Relaxed structures: P63/mmc Hf(0001) on Pm-3m NbRh3(111)

3 cells of Hf(0001) on 1 of NbRh3(111), with [01-10] along [10-1]; the film is strained by −1.0% and −1.0% in the plane and +0.4% along its normal. The learned potential PET-MAD placed the film on the substrate, for up to three pairs of terminations. DFT then relaxed up to 6 Å on each side of the interface, with the rest of the substrate held and the rest of the film rigid, and the same atoms of each slab alone.

The strained slab of P63/mmc Hf(0001) alone (Hf15), relaxed in r2SCAN+rVV10:
15
Lattice="5.4584 0 0 -2.7292 4.7271 0 0 0 23.04" pbc="T T F"
Hf -0.908 1.573 6.558
Hf 1.821 3.149 6.558
Hf -0.908 4.724 6.558
Hf 2.731 1.574 8.932
Hf 0.002 3.149 8.932
Hf -2.727 4.725 8.932
Hf 4.546 1.566 11.516
Hf 1.817 3.142 11.516
Hf -0.912 4.718 11.516
Hf 2.725 1.561 14.082
Hf -0.004 3.137 14.082
Hf 2.725 4.713 14.082
Hf 4.543 1.562 16.518
Hf 1.814 3.137 16.518
Hf -0.915 4.713 16.518
